Relaxed structures from a DFT study of H at the asymmetric 60° grain boundary (-9 3 4)/(-5 -1 20) in C11b MoSi2

They can include metastable forms and reference structures, such as a clean host or a free molecule. Learned potentials proposed many of the starting structures, and made any amorphous part.

The guest in the perfect crystal (HMo48Si96), relaxed in r2SCAN:
145
Lattice="12.8071 0 0 -4.8027 12.6725 0 -6.4036 -4.8537 11.8517" pbc="T T T"
Mo -1.6 4.221 -0.001
Mo 1.602 4.22 0
Mo 4.804 4.22 0
Mo 8.005 4.221 0
Mo 0.004 8.443 0.001
Mo 3.203 8.444 0.001
Mo 6.402 8.443 0.001
Mo -3.201 8.452 0.006
Mo -1.596 12.671 0.001
Mo 1.6 12.669 0
Mo 4.806 12.669 0
Mo 8.002 12.671 0.001
Si -0.001 2.426 0.995
Si 3.205 2.426 0.995
Si 6.406 2.423 0.994
Si 9.605 2.423 0.993
Si -1.601 6.643 0.992
Si 1.605 6.644 0.995
Si 4.802 6.643 0.995
Si 8.006 6.642 0.992
Si 0.008 10.868 0.996
Si 3.203 10.871 0.994
Si 6.398 10.868 0.996
Si -3.201 10.779 1.114
Si 1.602 0.593 1.992
Si 4.809 0.583 1.975
Si 8.005 0.581 1.971
Si 11.202 0.583 1.975
Si 0.001 4.806 1.97
Si 3.203 4.806 1.971
Si 6.404 4.805 1.97
Si 9.606 4.805 1.97
Si -1.575 9.011 1.981
Si 1.606 9.029 1.971
Si 4.8 9.028 1.971
Si 7.98 9.011 1.981
Mo -1.6 3.006 2.963
Mo 1.602 3.006 2.964
Mo 4.804 3.006 2.964
Mo 8.006 3.007 2.962
Mo -3.201 7.231 2.963
Mo 0.003 7.229 2.964
Mo 3.203 7.23 2.964
Mo 6.403 7.229 2.964
Mo -4.803 11.456 2.963
Mo -1.598 11.456 2.964
Mo 1.601 11.455 2.965
Mo 4.804 11.455 2.965
Si -3.202 1.209 3.957
Si -0.003 1.21 3.961
Si 3.207 1.21 3.961
Si 6.407 1.209 3.958
Si -4.8 5.431 3.954
Si -1.602 5.431 3.954
Si 1.604 5.431 3.957
Si 4.803 5.43 3.957
Si -6.406 9.656 3.961
Si -3.201 9.651 3.966
Si 0.005 9.657 3.961
Si 3.203 9.657 3.958
Si -1.605 -0.631 4.939
Si 1.602 -0.63 4.937
Si 4.808 -0.631 4.939
Si 8.005 -0.631 4.934
Si -3.201 3.592 4.932
Si 0 3.593 4.933
Si 3.203 3.592 4.933
Si 6.406 3.592 4.932
Si -4.802 7.815 4.934
Si -1.6 7.815 4.934
Si 1.601 7.816 4.931
Si 4.804 7.816 4.931
Mo -4.802 1.794 5.926
Mo -1.6 1.794 5.926
Mo 1.602 1.795 5.926
Mo 4.804 1.794 5.927
Mo -6.401 6.017 5.924
Mo -3.201 6.018 5.925
Mo -0.001 6.017 5.923
Mo 3.203 6.018 5.926
Mo -8.003 10.242 5.928
Mo -4.802 10.243 5.924
Mo -1.6 10.244 5.925
Mo 1.602 10.242 5.928
Si -3.201 -0.003 6.92
Si 0.002 -0.003 6.92
Si 3.202 -0.003 6.92
Si 6.406 -0.003 6.921
Si -4.799 4.218 6.917
Si -1.603 4.218 6.917
Si 1.603 4.216 6.918
Si 4.804 4.216 6.918
Si -6.398 8.447 6.916
Si -3.201 8.444 6.918
Si -0.003 8.447 6.916
Si 3.203 8.446 6.908
Si -1.595 -1.84 7.892
Si 1.602 -1.844 7.895
Si 4.799 -1.84 7.892
Si 8.005 -1.841 7.894
Si -3.201 2.379 7.895
Si -0.001 2.379 7.895
Si 3.202 2.38 7.896
Si 6.406 2.379 7.896
Si -7.978 6.598 7.875
Si -4.798 6.603 7.894
Si -1.604 6.603 7.894
Si 1.576 6.598 7.875
Mo -4.802 0.58 8.89
Mo -1.6 0.581 8.889
Mo 1.602 0.583 8.889
Mo 4.803 0.583 8.89
Mo -6.4 4.804 8.887
Mo -3.201 4.805 8.888
Mo -0.002 4.804 8.887
Mo 3.203 4.814 8.89
Mo -8.002 9.029 8.889
Mo -4.802 9.03 8.887
Mo -1.6 9.03 8.888
Mo 1.6 9.029 8.889
Si 3.203 7.25 9.733
Si -6.406 -1.214 9.881
Si -3.197 -1.214 9.881
Si 0.003 -1.217 9.882
Si 3.201 -1.216 9.882
Si -8.004 3.004 9.881
Si -4.798 3.004 9.882
Si -1.603 3.004 9.881
Si 1.602 3.004 9.881
Si -6.395 7.23 9.878
Si -3.201 7.231 9.882
Si -0.006 7.23 9.878
Si -1.595 -3.054 10.856
Si 1.602 -3.058 10.858
Si 4.798 -3.054 10.856
Si -4.802 -3.035 10.851
Si -6.402 1.166 10.859
Si -3.2 1.166 10.859
Si 0 1.165 10.859
Si 3.202 1.166 10.859
Si -7.976 5.373 10.852
Si -4.798 5.389 10.858
Si -1.604 5.389 10.858
Si 1.574 5.373 10.852
H -9.605 6.98 11.51

The guest in the perfect crystal (HMo48Si96), relaxed in r2SCAN:
145
Lattice="12.8071 0 0 -4.8027 12.6725 0 -6.4036 -4.8537 11.8517" pbc="T T T"
Mo 6.405 0.005 0
Mo 9.605 0.005 0
Mo -1.6 4.229 0
Mo 1.602 4.227 0
Mo 4.802 4.228 0
Mo 8.004 4.23 0
Mo -3.201 8.451 0.002
Mo 0.002 8.453 0.002
Mo 3.202 8.453 0.002
Mo 6.403 8.453 0.002
Si 0 2.43 0.993
Si 3.203 2.429 0.994
Si 6.405 2.431 0.994
Si 9.605 2.431 0.993
Si 1.607 6.65 0.998
Si 4.798 6.65 0.998
Si -1.596 6.65 0.997
Si 8 6.65 0.997
Si -3.201 10.886 1.026
Si 0.018 10.882 1.022
Si 3.202 10.88 0.998
Si 6.387 10.882 1.022
Si 1.601 0.593 1.97
Si 4.804 0.594 1.971
Si 8.005 0.592 1.971
Si 11.206 0.594 1.97
Si 0.001 4.813 1.971
Si 3.202 4.812 1.972
Si 6.403 4.813 1.971
Si 9.606 4.813 1.97
Si -1.597 9.037 1.977
Si 1.606 9.035 1.975
Si 4.798 9.035 1.975
Si 8.001 9.037 1.977
Mo -0.001 -1.208 2.966
Mo 3.204 -1.208 2.966
Mo 6.406 -1.208 2.966
Mo 9.604 -1.208 2.966
Mo -1.6 3.016 2.962
Mo 1.601 3.014 2.962
Mo 4.803 3.015 2.963
Mo 8.005 3.016 2.962
Mo -3.201 7.242 2.959
Mo 0.002 7.24 2.962
Mo 3.202 7.238 2.966
Mo 6.403 7.24 2.963
Si -3.202 1.218 3.956
Si 0 1.217 3.957
Si 3.203 1.217 3.958
Si 6.405 1.218 3.957
Si -4.802 5.442 3.955
Si -1.6 5.442 3.955
Si 1.601 5.44 3.957
Si 4.803 5.44 3.957
Si -6.405 9.665 3.96
Si -3.201 9.666 3.959
Si 0.002 9.665 3.96
Si 3.202 9.666 3.96
Si -1.602 -0.622 4.936
Si 1.601 -0.621 4.936
Si 4.805 -0.622 4.936
Si 8.005 -0.621 4.937
Si -3.202 3.601 4.929
Si -0.001 3.601 4.93
Si 3.202 3.6 4.932
Si 6.405 3.601 4.931
Si -4.802 7.826 4.931
Si -1.601 7.826 4.931
Si 1.601 7.825 4.934
Si 4.803 7.825 4.934
Mo -3.201 -2.421 5.927
Mo 0 -2.42 5.925
Mo 3.202 -2.42 5.925
Mo 6.404 -2.421 5.927
Mo -4.802 1.803 5.926
Mo -1.601 1.803 5.926
Mo 1.601 1.803 5.926
Mo 4.804 1.803 5.927
Mo -6.402 6.027 5.926
Mo -3.201 6.028 5.923
Mo -0.001 6.027 5.926
Mo 3.202 6.026 5.93
Si -3.201 0.005 6.92
Si 0 0.005 6.918
Si 3.203 0.005 6.918
Si 6.405 0.004 6.919
Si -4.797 4.228 6.912
Si -1.605 4.228 6.912
Si 1.597 4.227 6.914
Si 4.808 4.227 6.914
Si -6.401 8.455 6.916
Si -3.201 8.455 6.916
Si -0.001 8.455 6.916
Si 3.202 8.455 6.917
Si -1.599 -1.833 7.894
Si 1.601 -1.832 7.893
Si 4.802 -1.834 7.894
Si 8.005 -1.833 7.894
Si -3.202 2.388 7.894
Si -0.004 2.387 7.891
Si 3.202 2.385 7.892
Si 6.408 2.387 7.891
Si -4.798 6.613 7.889
Si -1.605 6.613 7.889
Si 1.597 6.616 7.89
Si 4.806 6.616 7.89
Mo -3.2 -3.633 8.887
Mo 0.003 -3.632 8.887
Mo 3.2 -3.632 8.887
Mo 6.403 -3.633 8.887
Mo -4.802 0.59 8.89
Mo -1.601 0.59 8.889
Mo 1.601 0.591 8.889
Mo 4.804 0.591 8.889
Mo -6.402 4.814 8.888
Mo -3.201 4.815 8.887
Mo -0.001 4.814 8.888
Mo 3.202 4.813 8.885
Si -6.402 -1.209 9.881
Si -3.201 -1.209 9.882
Si 0 -1.209 9.882
Si 3.202 -1.209 9.882
Si -7.988 2.998 9.875
Si -4.798 3.013 9.881
Si -1.604 3.013 9.881
Si 1.585 2.998 9.875
Si -3.201 7.243 9.879
Si -9.605 7.266 9.864
Si -6.385 7.261 9.863
Si -0.017 7.261 9.863
H 3.203 5.042 10.713
Si -4.802 -3.048 10.86
Si -1.6 -3.047 10.861
Si 1.601 -3.048 10.859
Si 4.802 -3.047 10.861
Si -6.399 1.17 10.861
Si -3.202 1.173 10.859
Si -0.004 1.17 10.861
Si 3.202 1.169 10.859
Si -7.857 5.434 10.873
Si -4.791 5.4 10.859
Si -1.612 5.4 10.859
Si 1.455 5.434 10.873
Mo -8.001 7.815 11.848
Mo 1.598 7.815 11.848
